Relaxed structures: P4/mbm Ta3B2(100) on P42/mnm TiO2(110)

2 cells of Ta3B2(100) on 2 of TiO2(110), with [010] along [001]; the film is strained by −1.1% and −4.1% in the plane and +1.1% along its normal. The learned potential PET-MAD placed the film on the substrate, for up to three pairs of terminations. DFT then relaxed up to 6 Å on each side of the interface, with the rest of the substrate held and the rest of the film rigid, and the same atoms of each slab alone.

The interface (16 B, 48 O, 24 Ta and 24 Ti atoms), relaxed in r2SCAN+rVV10:
112
Lattice="5.9148 0 0 0 6.4877 0 0 0 44.8" pbc="T T F"
O 0.01 6.484 6.895
O 2.968 6.484 6.895
Ti 1.497 0.003 7.956
Ti 4.454 0.003 7.956
O 1.484 2.026 8.023
O 4.441 2.026 8.023
O 1.485 4.46 8.028
O 4.442 4.46 8.028
Ti 0.004 3.245 8.35
Ti 2.961 3.245 8.35
O 0 0.003 9.433
O 2.958 0.003 9.433
O 0 3.242 10.147
O 2.957 3.242 10.147
Ti 0.012 6.487 11.285
Ti 2.969 6.487 11.285
O 1.478 1.298 11.394
O 4.436 1.298 11.394
O 1.478 5.187 11.394
O 4.435 5.187 11.394
Ti 1.478 3.243 11.505
Ti 4.436 3.243 11.505
O 0 3.244 12.681
O 2.957 3.244 12.681
O 0 0 13.385
O 2.957 0 13.385
Ti 1.479 0 14.655
Ti 4.436 0 14.655
O 1.479 1.974 14.655
O 4.436 1.974 14.655
Ti 0 3.244 14.655
Ti 2.957 3.244 14.655
O 1.479 4.514 14.655
O 4.436 4.514 14.655
O 0 0 15.925
O 2.957 0 15.925
O 0 3.244 16.629
O 2.957 3.244 16.629
Ti 0 0 17.899
Ti 2.957 0 17.899
O 1.479 1.27 17.899
O 4.436 1.27 17.899
Ti 1.479 3.244 17.899
Ti 4.436 3.244 17.899
O 1.479 5.218 17.899
O 4.436 5.218 17.899
O 0 3.244 19.169
O 2.957 3.244 19.169
O 0 0 19.873
O 2.957 0 19.873
O 4.446 1.974 21.127
Ti 0.008 3.243 21.099
Ti 3.001 3.243 21.064
O 4.446 4.514 21.127
Ti 1.496 6.487 21.102
O 1.491 1.983 21.205
O 1.491 4.505 21.205
Ti 4.515 6.487 21.214
O 2.954 0 22.44
O 5.911 0 22.458
O 3.096 3.244 23.088
O 5.854 3.244 23.127
Ti 1.545 3.244 23.986
Ti 3.02 0 24.313
O 1.492 1.298 24.485
O 4.421 1.302 24.544
O 1.493 5.19 24.485
O 4.421 5.185 24.544
Ti 5.862 0 24.641
Ti 4.454 3.244 24.567
O 2.769 3.244 25.642
O 0.282 3.244 25.711
Ta 1.564 1.577 26.579
Ta 1.564 4.91 26.579
B 5.892 0 27.044
B 5.762 3.244 27.105
Ta 3.615 0 27.492
Ta 3.537 3.244 27.6
B 1.304 0 28.299
B 1.258 3.244 28.341
Ta 5.464 1.603 28.759
Ta 5.464 4.884 28.759
Ta 2.538 1.612 29.632
Ta 2.538 4.875 29.632
B 4.224 0 30.07
B 4.213 3.244 30.061
Ta 0.63 0 30.75
Ta 0.624 3.244 30.741
B 2.943 0 31.402
B 2.935 3.244 31.398
Ta 4.642 1.622 31.853
Ta 4.642 4.866 31.853
Ta 1.685 1.621 32.754
Ta 1.685 4.865 32.754
B 5.898 3.243 33.2
B 5.898 6.487 33.2
Ta 3.6 3.243 33.852
Ta 3.6 6.487 33.852
B 1.284 0 34.519
B 1.284 3.244 34.519
Ta 5.51 1.621 34.99
Ta 5.51 4.864 34.99
Ta 2.527 1.621 35.811
Ta 2.527 4.865 35.811
B 4.299 3.242 36.24
B 4.299 6.486 36.24
Ta 0.64 3.24 37.154
Ta 0.64 6.484 37.154
B 2.973 3.243 37.429
B 2.973 6.487 37.429
Ta 4.433 1.621 37.928
Ta 4.433 4.865 37.928

The strained slab of P4/mbm Ta3B2(100) alone (16 B and 24 Ta atoms), relaxed in r2SCAN+rVV10:
40
Lattice="5.9148 0 0 0 6.4877 0 0 0 25.6" pbc="T T F"
Ta 1.425 1.624 7.139
Ta 1.425 4.868 7.139
B 5.897 0.002 7.656
B 5.897 3.246 7.656
Ta 3.531 0.002 7.936
Ta 3.531 3.245 7.936
B 1.285 0.002 8.85
B 1.285 3.246 8.85
Ta 5.389 1.624 9.266
Ta 5.389 4.868 9.266
Ta 2.49 1.624 10.109
Ta 2.49 4.868 10.109
B 4.157 0.002 10.569
B 4.157 3.246 10.569
Ta 0.568 0.002 11.239
Ta 0.568 3.246 11.239
B 2.875 0.002 11.89
B 2.875 3.246 11.89
Ta 4.575 1.624 12.35
Ta 4.575 4.868 12.35
Ta 1.618 1.623 13.251
Ta 1.618 4.867 13.251
B 5.83 0.001 13.697
B 5.83 3.245 13.697
Ta 3.533 0.001 14.349
Ta 3.533 3.245 14.349
B 1.217 0.002 15.015
B 1.217 3.246 15.015
Ta 5.442 1.623 15.486
Ta 5.442 4.867 15.486
Ta 2.459 1.623 16.307
Ta 2.459 4.867 16.307
B 4.231 0.001 16.736
B 4.231 3.244 16.736
Ta 0.573 3.242 17.65
Ta 0.573 6.486 17.65
B 2.905 0.001 17.925
B 2.905 3.245 17.925
Ta 4.365 1.623 18.424
Ta 4.365 4.867 18.424

The interface (16 B, 48 O, 24 Ta and 24 Ti atoms), relaxed in r2SCAN+rVV10:
112
Lattice="5.9148 0 0 0 6.4877 0 0 0 44.8" pbc="T T F"
O 0.01 6.484 6.696
O 2.968 6.484 6.696
Ti 1.497 0.003 7.758
Ti 4.454 0.003 7.758
O 1.484 2.026 7.824
O 4.441 2.026 7.824
O 1.485 4.46 7.829
O 4.442 4.46 7.829
Ti 0.004 3.245 8.151
Ti 2.961 3.245 8.151
O 0 0.003 9.234
O 2.958 0.003 9.234
O 0 3.242 9.948
O 2.957 3.242 9.948
Ti 0.012 6.487 11.086
Ti 2.969 6.487 11.086
O 1.478 1.298 11.195
O 4.436 1.298 11.195
O 1.478 5.187 11.195
O 4.435 5.187 11.195
Ti 1.478 3.243 11.307
Ti 4.436 3.243 11.307
O 0 3.244 12.483
O 2.957 3.244 12.483
O 0 0 13.187
O 2.957 0 13.187
Ti 1.479 0 14.457
Ti 4.436 0 14.457
O 1.479 1.974 14.457
O 4.436 1.974 14.457
Ti 0 3.244 14.457
Ti 2.957 3.244 14.457
O 1.479 4.514 14.457
O 4.436 4.514 14.457
O 0 0 15.726
O 2.957 0 15.726
O 0 3.244 16.43
O 2.957 3.244 16.43
Ti 0 0 17.7
Ti 2.957 0 17.7
O 1.479 1.27 17.7
O 4.436 1.27 17.7
Ti 1.479 3.244 17.7
Ti 4.436 3.244 17.7
O 1.479 5.218 17.7
O 4.436 5.218 17.7
O 0 3.244 18.97
O 2.957 3.244 18.97
O 0 0 19.674
O 2.957 0 19.674
Ti 1.493 0 20.907
Ti 4.455 0 20.922
O 4.435 1.962 20.925
Ti 2.981 3.244 20.921
Ti 5.904 3.243 20.889
O 4.435 4.525 20.925
O 1.482 1.977 21.015
O 1.482 4.511 21.015
O 0.006 0 22.244
O 2.942 0 22.253
O 5.788 3.244 22.907
O 3.083 3.243 22.967
Ti 1.441 3.243 23.815
Ti 2.988 6.487 24.129
Ti 5.823 6.487 24.133
O 1.466 1.294 24.3
O 4.407 1.276 24.341
O 1.466 5.192 24.3
O 4.407 5.21 24.341
Ti 4.438 3.243 24.44
O 0.266 3.243 25.375
O 2.787 3.243 25.626
Ta 1.277 1.592 26.394
Ta 1.277 4.893 26.394
B 5.152 1.652 27.559
B 5.152 4.833 27.559
Ta 3.378 3.243 27.658
Ta 3.44 6.487 27.676
Ta 0.469 3.243 28.723
Ta 0.474 6.487 28.653
B 2.185 1.618 28.998
B 2.185 4.867 28.998
Ta 4.445 1.616 29.777
Ta 4.445 4.869 29.777
B 0.864 1.615 30.42
B 0.864 4.87 30.42
Ta 2.569 3.243 30.865
Ta 2.567 6.486 30.853
Ta 5.529 3.243 31.779
Ta 5.534 6.487 31.776
B 3.826 1.62 32.206
B 3.826 4.864 32.206
Ta 1.519 1.621 32.879
Ta 1.519 4.864 32.879
B 5.128 1.622 33.537
B 5.128 4.866 33.537
Ta 3.414 3.243 33.99
Ta 3.414 6.487 33.99
Ta 0.479 3.242 34.871
Ta 0.479 6.486 34.871
B 2.175 1.62 35.359
B 2.175 4.864 35.359
Ta 4.484 1.62 35.957
Ta 4.484 4.864 35.957
B 0.847 1.617 36.629
B 0.847 4.861 36.629
Ta 2.546 3.242 37.176
Ta 2.546 6.486 37.176
Ta 5.519 3.243 37.975
Ta 5.519 6.487 37.975
B 3.935 1.621 38.161
B 3.935 4.864 38.161

The strained slab of P4/mbm Ta3B2(100) alone (16 B and 24 Ta atoms), relaxed in r2SCAN+rVV10:
40
Lattice="5.9148 0 0 0 6.4877 0 0 0 25.6" pbc="T T F"
Ta 1.324 1.617 7.01
Ta 1.324 4.861 7.01
B 5.159 1.617 7.904
B 5.159 4.861 7.904
Ta 3.425 3.239 8.078
Ta 3.425 6.483 8.079
Ta 0.476 3.239 9.076
Ta 0.476 6.483 9.076
B 2.18 1.617 9.398
B 2.18 4.861 9.398
Ta 4.441 1.617 10.159
Ta 4.441 4.861 10.159
B 0.861 1.617 10.84
B 0.861 4.861 10.84
Ta 2.568 3.239 11.25
Ta 2.568 6.483 11.25
Ta 5.524 3.239 12.172
Ta 5.524 6.483 12.172
B 3.824 1.617 12.601
B 3.824 4.861 12.601
Ta 1.517 1.617 13.273
Ta 1.517 4.861 13.273
B 5.125 1.619 13.932
B 5.125 4.863 13.932
Ta 3.411 3.24 14.385
Ta 3.411 6.484 14.385
Ta 0.476 3.239 15.266
Ta 0.476 6.483 15.266
B 2.173 1.617 15.754
B 2.173 4.861 15.754
Ta 4.481 1.617 16.351
Ta 4.481 4.861 16.351
B 0.844 1.614 17.024
B 0.844 4.858 17.024
Ta 2.543 3.239 17.571
Ta 2.543 6.483 17.571
Ta 5.516 3.24 18.369
Ta 5.516 6.484 18.369
B 3.933 1.617 18.556
B 3.933 4.861 18.556

The interface (16 B, 48 O, 24 Ta and 24 Ti atoms), relaxed in r2SCAN+rVV10:
112
Lattice="5.9148 0 0 0 6.4877 0 0 0 44.8" pbc="T T F"
O 0.01 6.484 6.64
O 2.968 6.484 6.64
Ti 1.497 0.003 7.702
Ti 4.454 0.003 7.702
O 1.484 2.026 7.768
O 4.441 2.026 7.768
O 1.485 4.46 7.774
O 4.442 4.46 7.774
Ti 0.004 3.245 8.096
Ti 2.961 3.245 8.096
O 0 0.003 9.179
O 2.958 0.003 9.179
O 0 3.242 9.893
O 2.957 3.242 9.893
Ti 0.012 6.487 11.031
Ti 2.969 6.487 11.031
O 1.478 1.298 11.14
O 4.436 1.298 11.14
O 1.478 5.187 11.139
O 4.435 5.187 11.139
Ti 1.478 3.243 11.251
Ti 4.436 3.243 11.251
O 0 3.244 12.427
O 2.957 3.244 12.427
O 0 0 13.131
O 2.957 0 13.131
Ti 1.479 0 14.401
Ti 4.436 0 14.401
O 1.479 1.974 14.401
O 4.436 1.974 14.401
Ti 0 3.244 14.401
Ti 2.957 3.244 14.401
O 1.479 4.514 14.401
O 4.436 4.514 14.401
O 0 0 15.671
O 2.957 0 15.671
O 0 3.244 16.375
O 2.957 3.244 16.375
Ti 0 0 17.645
Ti 2.957 0 17.645
O 1.479 1.27 17.645
O 4.436 1.27 17.645
Ti 1.479 3.244 17.645
Ti 4.436 3.244 17.645
O 1.479 5.218 17.645
O 4.436 5.218 17.645
O 0 3.244 18.915
O 2.957 3.244 18.915
O 0 0 19.619
O 2.957 0 19.619
Ti 1.512 0.001 20.808
Ti 2.994 3.241 20.849
O 1.492 1.973 20.912
O 4.442 1.977 20.888
Ti 0.019 3.247 20.864
O 1.492 4.515 20.911
O 4.441 4.51 20.888
Ti 4.55 0 20.988
O 2.972 0 22.189
O 5.896 0.001 22.194
O 5.893 3.243 22.846
O 3.007 3.244 22.865
Ti 2.789 -0.001 24.018
Ti 1.498 3.243 23.97
Ti 4.463 3.243 24.222
O 1.434 1.256 24.333
O 1.434 5.231 24.333
O 4.294 1.304 24.438
O 4.294 5.183 24.439
Ti 5.813 0 24.581
O 0.224 3.244 25.394
O 2.84 3.244 25.422
B 5.353 3.243 26.519
B 5.404 0 26.627
Ta 3.647 1.571 26.615
Ta 3.647 4.916 26.615
Ta 0.819 1.584 27.661
Ta 0.819 4.903 27.661
B 2.539 0 28.053
B 2.466 3.244 28.123
Ta 4.784 3.244 28.688
Ta 4.795 0 28.787
B 1.198 0 29.389
B 1.17 3.244 29.396
Ta 2.882 1.624 29.85
Ta 2.881 4.863 29.85
Ta 5.854 1.628 30.752
Ta 5.854 4.86 30.752
B 4.146 0 31.209
B 4.145 3.244 31.184
Ta 1.827 3.243 31.867
Ta 1.827 6.487 31.867
B 5.435 0.003 32.539
B 5.435 3.247 32.539
Ta 3.733 1.622 32.966
Ta 3.733 4.865 32.966
Ta 0.772 1.622 33.871
Ta 0.772 4.866 33.871
B 2.47 -0.001 34.296
B 2.47 3.243 34.296
Ta 4.797 3.243 34.976
Ta 4.797 6.486 34.976
B 1.154 3.242 35.692
B 1.154 6.485 35.692
Ta 2.845 1.619 36.065
Ta 2.845 4.863 36.065
Ta 5.822 1.621 37.001
Ta 5.822 4.865 37.001
B 4.083 3.242 37.208
B 4.083 6.486 37.208
Ta 1.997 3.243 38.091
Ta 1.997 6.487 38.091

The strained slab of P4/mbm Ta3B2(100) alone (16 B and 24 Ta atoms), relaxed in r2SCAN+rVV10:
40
Lattice="5.9148 0 0 0 6.4877 0 0 0 25.6" pbc="T T F"
B 5.509 0.001 7.005
B 5.509 3.244 7.005
Ta 3.933 1.623 7.241
Ta 3.933 4.866 7.241
Ta 0.973 1.623 8.003
Ta 0.973 4.866 8.003
B 2.673 0.001 8.555
B 2.673 3.244 8.555
Ta 4.951 0.001 9.237
Ta 4.951 3.244 9.237
B 1.349 0.001 9.811
B 1.349 3.244 9.811
Ta 3.021 1.622 10.31
Ta 3.021 4.866 10.31
Ta 0.112 1.623 11.207
Ta 0.112 4.867 11.207
B 4.303 0.001 11.659
B 4.303 3.244 11.659
Ta 1.989 0 12.331
Ta 1.989 3.243 12.331
B 5.596 0.004 13.004
B 5.596 3.248 13.004
Ta 3.894 1.623 13.431
Ta 3.894 4.866 13.431
Ta 0.934 1.623 14.336
Ta 0.934 4.867 14.336
B 2.632 0 14.761
B 2.632 3.244 14.761
Ta 4.958 -0.001 15.441
Ta 4.958 3.243 15.441
B 1.315 3.242 16.157
B 1.315 6.486 16.157
Ta 3.006 1.62 16.529
Ta 3.006 4.864 16.529
Ta 0.068 1.622 17.465
Ta 0.068 4.866 17.465
B 4.244 3.243 17.673
B 4.244 6.487 17.673
Ta 2.159 0 18.555
Ta 2.159 3.244 18.555
